Relaxed point defects in Cu3Al (Pm-3m)

Each is one defect in a periodic cell, named by the atoms that it adds and removes. Nearby atoms may have rearranged, and its site needn't be the most stable one. Unless it was free, the lattice is the bulk crystal's, which may come from another functional.

One interstitial H atom (Al9Cu27H), relaxed in r2SCAN with the lattice free:
37
Lattice="10.9543 -3.6595 7.3069 3.6595 -7.3069 10.9543 10.9603 -10.9603 10.9603" pbc="T T T"
Cu 5.49 -3.644 5.495
Al 7.305 -7.282 7.333
Cu 5.493 -5.468 7.323
Cu 9.14 -5.476 7.318
Cu 5.498 -7.299 9.149
Cu 9.147 -7.295 9.135
Cu 10.968 -5.466 9.143
Cu 9.152 -9.126 10.961
Al 7.34 -7.312 10.95
Al 10.957 -7.284 10.953
Cu 12.804 -10.99 12.797
Cu 9.155 -10.95 12.789
Cu 7.334 -9.12 12.79
Cu 10.936 -9.125 12.791
H 12.8 -9.127 12.795
Cu 14.663 -9.128 12.8
Cu 12.803 -12.777 14.622
Cu 16.461 -12.779 14.627
Al 10.961 -10.967 14.634
Al 14.643 -10.969 14.638
Al 7.344 -10.933 14.604
Cu 12.801 -9.131 14.659
Cu 12.801 -14.564 16.447
Cu 10.971 -12.78 16.448
Cu 14.632 -12.787 16.448
Cu 18.277 -12.787 16.446
Cu 12.8 -10.961 16.443
Al 14.644 -14.589 18.29
Al 18.28 -14.607 18.275
Cu 16.46 -12.778 18.273
Al 14.615 -10.971 18.255
Cu 14.633 -16.43 20.099
Cu 18.282 -16.427 20.105
Cu 16.459 -14.599 20.102
Cu 16.458 -16.429 21.886
Cu 20.099 -16.434 21.924
Cu 20.11 -18.26 23.753

One interstitial O atom (Al16Cu48O), relaxed in r2SCAN with the lattice free:
65
Lattice="-7.3955 -0.0001 -7.1626 0 7.3955 -7.1627 0 -7.3956 -7.1626" pbc="T T T"
O -7.393 0 -19.702
Al -7.393 0 -17.87
Cu -7.393 -1.854 -16.174
Cu -5.539 0 -16.174
Cu -7.393 1.854 -16.174
Cu -7.393 -5.542 -16.068
Cu -1.852 0 -16.068
Cu -7.393 5.541 -16.068
Al -7.393 -3.645 -14.356
Cu -5.557 -1.836 -14.36
Al -7.393 0 -14.365
Al -3.749 0 -14.356
Cu -5.557 1.836 -14.36
Al -7.393 3.644 -14.356
Cu -7.393 -5.29 -12.54
Cu -5.521 -3.657 -12.54
Cu -3.737 -1.872 -12.54
Cu -7.393 -1.819 -12.54
Cu -5.575 0 -12.54
Cu -2.104 0 -12.54
Cu -7.393 1.818 -12.54
Cu -3.737 1.872 -12.54
Cu -5.521 3.656 -12.54
Cu -7.393 5.289 -12.54
Cu -5.52 -5.523 -10.755
Cu -1.87 -1.873 -10.755
Cu -1.87 1.873 -10.755
Cu -5.52 5.523 -10.755
Al -3.695 -3.698 -10.738
Al -7.393 -3.645 -10.723
Cu -5.557 -1.836 -10.72
Al -7.393 0 -10.715
Al -3.749 0 -10.723
Cu -5.557 1.836 -10.72
Al -7.393 3.644 -10.723
Al -3.695 3.698 -10.738
Cu -3.695 -5.542 -8.958
Cu -5.539 -3.698 -8.958
Cu -1.852 -3.698 -8.958
Cu -3.695 -1.854 -8.958
Cu -1.852 0 -9.011
Cu -3.695 1.854 -8.958
Cu -5.539 3.698 -8.958
Cu -1.852 3.698 -8.958
Cu -3.695 5.541 -8.958
Cu -5.539 0 -8.905
Cu -1.87 -5.523 -7.162
Al -3.695 -3.698 -7.178
Cu -5.52 -1.873 -7.162
Cu -1.833 -1.836 -7.197
Al -7.393 0 -7.209
Al -3.642 0 -7.194
Cu -1.833 1.836 -7.197
Cu -5.52 1.873 -7.162
Al -3.695 3.698 -7.178
Cu -1.87 5.523 -7.162
Cu -1.87 -3.656 -5.377
Cu -3.654 -1.872 -5.377
Cu -5.287 0 -5.377
Cu -1.816 0 -5.377
Cu -3.654 1.872 -5.377
Cu -1.87 3.656 -5.377
Cu -1.833 -1.836 -3.557
Al -3.642 0 -3.56
Cu -1.833 1.836 -3.557

One interstitial B atom (Al16BCu48), relaxed in r2SCAN with the lattice free:
65
Lattice="-7.3141 -7.3141 0 0 7.3141 -7.3141 0 -7.3141 -7.3141" pbc="T T T"
B -5.468 -5.47 -12.818
Al -7.307 -7.309 -10.979
Al -3.629 -3.632 -10.979
Cu -1.811 -1.813 -10.986
Cu -5.468 -5.47 -10.844
Cu -7.3 -9.128 -9.161
Cu -1.811 -3.638 -9.161
Cu -3.636 -1.813 -9.161
Cu -1.811 0.011 -9.161
Cu -5.468 -7.317 -9.14
Cu -3.622 -5.47 -9.14
Cu -5.468 -3.624 -9.14
Cu 0 1.844 -9.14
Al -7.307 -10.946 -7.343
Cu -5.468 -9.107 -7.35
Al -7.297 -7.299 -7.332
Al -3.64 -7.299 -7.332
Cu -5.468 -5.47 -7.327
Cu -1.831 -5.47 -7.35
Al -7.297 -3.642 -7.332
Al -3.64 -3.642 -7.332
Cu -5.468 -1.834 -7.35
Cu -1.811 -1.813 -7.336
Al -3.629 0.005 -7.343
Cu -1.791 1.844 -7.35
Cu -5.468 -10.81 -5.504
Cu -3.622 -9.107 -5.504
Cu -5.468 -7.294 -5.504
Cu -1.831 -7.317 -5.504
Cu -7.292 -5.47 -5.504
Cu -3.644 -5.47 -5.504
Cu -0.128 -5.47 -5.504
Cu -5.468 -3.647 -5.504
Cu -1.831 -3.624 -5.504
Cu -3.622 -1.834 -5.504
Cu 0 -1.793 -5.504
Cu -5.468 -0.13 -5.504
Cu -1.791 -0.003 -5.504
Cu -3.494 1.844 -5.504
Cu -1.791 3.69 -5.504
Cu 0 5.48 -5.504
Al -7.307 -10.946 -3.665
Cu -5.468 -9.107 -3.657
Al -7.297 -7.299 -3.675
Al -3.64 -7.299 -3.675
Cu -5.468 -5.47 -3.68
Cu -1.831 -5.47 -3.657
Al -7.297 -3.642 -3.675
Al -3.64 -3.642 -3.675
Cu -5.468 -1.834 -3.657
Cu -1.811 -1.813 -3.671
Al -3.629 0.005 -3.665
Cu -1.791 1.844 -3.657
Cu -5.468 -7.317 -1.867
Cu -3.622 -5.47 -1.867
Cu -5.468 -3.624 -1.867
Cu 0 1.844 -1.867
Cu -7.3 -9.128 -1.847
Cu -1.811 -3.638 -1.847
Cu -3.636 -1.813 -1.847
Cu -1.811 0.011 -1.847
Cu -5.468 -5.47 -0.164
Al -7.307 -7.309 -0.029
Al -3.629 -3.632 -0.029
Cu -1.811 -1.813 -0.022

One interstitial Be atom (Al16BeCu48), relaxed in r2SCAN with the lattice free:
65
Lattice="-7.3219 -7.3219 0 0 7.3219 -7.3219 0 -7.3219 -7.3219" pbc="T T T"
Al -7.311 -7.314 -14.639
Al -3.671 -3.673 -14.639
Be -5.491 -5.494 -12.818
Al -7.311 -7.314 -10.998
Al -3.671 -7.314 -10.998
Al -7.311 -3.673 -10.998
Al -3.671 -3.673 -10.998
Cu -1.83 -1.833 -10.978
Cu -5.491 -5.494 -10.754
Cu -1.83 -3.653 -9.157
Cu -3.651 -1.833 -9.157
Cu -0.01 -1.833 -9.157
Cu -1.83 -0.012 -9.157
Cu -5.491 -7.355 -9.128
Cu -3.63 -5.494 -9.128
Cu -5.491 -3.632 -9.128
Cu -0.031 1.828 -9.128
Cu -5.491 -9.125 -7.358
Cu -1.86 -5.494 -7.358
Cu -5.491 -1.862 -7.358
Cu -1.801 1.828 -7.358
Al -7.311 -10.995 -7.317
Al -3.659 -7.325 -7.328
Cu -5.491 -5.494 -7.327
Al -3.659 -3.662 -7.328
Cu -1.83 -1.833 -7.337
Al -3.671 0.008 -7.317
Al -0.001 -0.003 -7.328
Al -0.001 3.66 -7.328
Cu -5.491 -10.752 -5.497
Cu -3.63 -9.125 -5.497
Cu -1.86 -7.355 -5.497
Cu -5.491 -7.324 -5.497
Cu -3.661 -5.494 -5.497
Cu -0.233 -5.494 -5.497
Cu -5.491 -3.663 -5.497
Cu -1.86 -3.632 -5.497
Cu -3.63 -1.862 -5.497
Cu -0.031 -1.803 -5.497
Cu -5.491 -0.236 -5.497
Cu -1.801 -0.033 -5.497
Cu -3.427 1.828 -5.497
Cu 0 1.828 -5.497
Cu -1.801 3.69 -5.497
Cu -0.031 5.46 -5.497
Al -3.659 -7.325 -3.665
Cu -5.491 -5.494 -3.666
Al -3.659 -3.662 -3.665
Cu -1.83 -1.833 -3.656
Al -0.001 -0.003 -3.665
Al -0.001 3.66 -3.665
Cu -5.491 -9.125 -3.635
Cu -1.86 -5.494 -3.635
Cu -5.491 -1.862 -3.635
Cu -1.801 1.828 -3.635
Cu -5.491 -7.355 -1.865
Cu -3.63 -5.494 -1.865
Cu -5.491 -3.632 -1.865
Cu -0.031 1.828 -1.865
Cu -1.83 -3.653 -1.836
Cu -3.651 -1.833 -1.836
Cu -0.01 -1.833 -1.836
Cu -1.83 -0.012 -1.836
Cu -5.491 -5.494 -0.239
Cu -1.83 -1.833 -0.015

One interstitial C atom (Al16CCu48), relaxed in r2SCAN with the lattice free:
65
Lattice="7.2699 7.3356 0 7.2699 0 7.3356 7.2699 -7.3356 0" pbc="T T T"
Cu 5.478 -5.474 0.001
Cu 9.096 -5.374 0.001
Al 7.268 -3.637 0.001
Al 10.924 -3.637 0.001
Cu 5.444 -1.853 0.001
Cu 9.096 -1.799 0.001
C 1.826 0.004 0.001
Al 3.781 0.004 0.001
Al 7.246 0.004 0.001
Al 10.947 0.004 0.001
Al 14.411 0.004 0.001
Cu 9.096 1.807 0.001
Cu 5.444 1.862 0.001
Al 7.268 3.646 0.001
Al 10.924 3.646 0.001
Cu 9.096 5.383 0.001
Cu 5.478 5.482 0.001
Cu 5.461 -3.663 1.848
Cu 12.731 -3.663 1.848
Cu 9.096 -3.633 1.839
Cu 7.264 -1.82 1.825
Cu 10.928 -1.82 1.825
Cu 9.096 0.004 1.804
Cu 7.264 1.828 1.825
Cu 10.928 1.828 1.825
Cu 9.096 3.641 1.839
Cu 7.275 -5.474 1.859
Cu 10.918 -5.474 1.859
Cu 5.444 0.004 1.859
Cu 12.748 0.004 1.859
Cu 7.275 5.483 1.859
Cu 10.918 5.483 1.859
Cu 16.366 0.004 1.958
Cu 9.096 -1.833 3.638
Al 7.268 0.004 3.643
Al 10.924 0.004 3.643
Cu 9.096 1.842 3.638
Cu 12.731 -5.484 3.669
Al 7.295 -3.663 3.669
Al 10.898 -3.663 3.669
Cu 5.461 -1.843 3.669
Cu 12.731 -1.843 3.669
Cu 16.366 -1.833 3.7
Al 14.538 0.004 3.695
Al 18.194 0.004 3.695
Cu 16.366 1.842 3.7
Cu 12.731 1.851 3.669
Al 7.295 3.672 3.669
Al 10.898 3.672 3.669
Cu 9.096 0.004 5.38
Cu 10.928 -5.507 5.513
Cu 12.731 -3.663 5.49
Cu 16.366 -3.633 5.5
Cu 7.275 -1.853 5.48
Cu 10.918 -1.853 5.48
Cu 14.534 -1.82 5.513
Cu 18.198 -1.82 5.513
Cu 5.478 0.004 5.479
Cu 12.714 0.004 5.479
Cu 16.366 0.004 5.534
Cu 14.534 1.828 5.513
Cu 7.275 1.862 5.48
Cu 10.918 1.862 5.48
Cu 16.366 3.641 5.5
Cu 12.731 3.672 5.49

One interstitial He atom (Al16Cu48He), relaxed in r2SCAN with the lattice free:
65
Lattice="-7.3188 -7.3188 -0.0051 -0.0051 7.3188 -7.3188 7.3188 -0.0051 -7.3188" pbc="T T T"
Al 7.286 7.284 -14.625
He 2.637 2.635 -13.624
Cu 5.465 3.656 -12.824
Cu 3.658 5.463 -12.824
Cu -1.821 -1.823 -10.99
Al 0.017 0.014 -11.003
Al 3.644 -0.035 -10.954
Cu 1.843 1.841 -10.989
Al -0.033 3.641 -10.954
Al 3.668 3.666 -10.975
Cu 5.54 1.84 -10.928
Cu 1.843 5.537 -10.928
Cu -1.833 -3.643 -9.154
Cu -3.64 -1.835 -9.154
Cu 0.004 -1.823 -9.166
Cu -1.821 0.001 -9.166
Cu 7.265 1.84 -9.202
Cu 0.001 5.487 -9.152
Cu 1.843 7.263 -9.202
Cu 1.843 -3.663 -9.133
Cu 1.821 0 -9.145
Cu -3.66 1.84 -9.133
Cu 0.003 1.819 -9.145
Cu 3.66 1.829 -9.146
Cu 1.831 3.658 -9.146
Al -0.007 -3.653 -7.336
Cu 1.843 -1.856 -7.326
Cu -1.833 -1.835 -7.346
Al -3.651 -0.009 -7.336
Al 0.008 0.005 -7.338
Al 3.655 -0.005 -7.318
Cu -1.854 1.84 -7.326
Cu 1.836 1.834 -7.321
Cu 5.484 1.829 -7.323
Al -0.003 3.653 -7.318
Al 3.66 3.658 -7.323
Cu 1.831 5.481 -7.323
Cu -1.836 -7.319 -5.489
Cu 0.008 -5.478 -5.511
Cu -1.835 -3.661 -5.499
Cu -7.316 -1.838 -5.489
Cu -3.659 -1.838 -5.499
Cu -0.054 -1.782 -5.51
Cu -1.779 -0.056 -5.51
Cu -5.476 0.005 -5.511
Cu 1.832 -0.003 -5.494
Cu -0.001 1.829 -5.494
Cu 3.659 1.834 -5.499
Cu 1.836 3.656 -5.499
Cu 1.656 -3.428 -5.319
Cu -3.426 1.654 -5.319
Al -3.643 -7.314 -3.675
Cu -5.487 -5.489 -3.667
Cu -1.836 -5.5 -3.67
Al -3.663 -3.666 -3.665
Al -7.311 -3.646 -3.675
Cu -5.497 -1.838 -3.67
Cu -1.83 -1.832 -3.669
Al 0 -0.003 -3.662
Cu -1.778 -3.662 -1.884
Cu -3.659 -1.78 -1.884
Cu -1.83 0.004 -1.833
Cu -5.663 -5.665 -0.242
Al -3.497 -3.499 -0.166
Cu -1.778 -1.78 -0.003
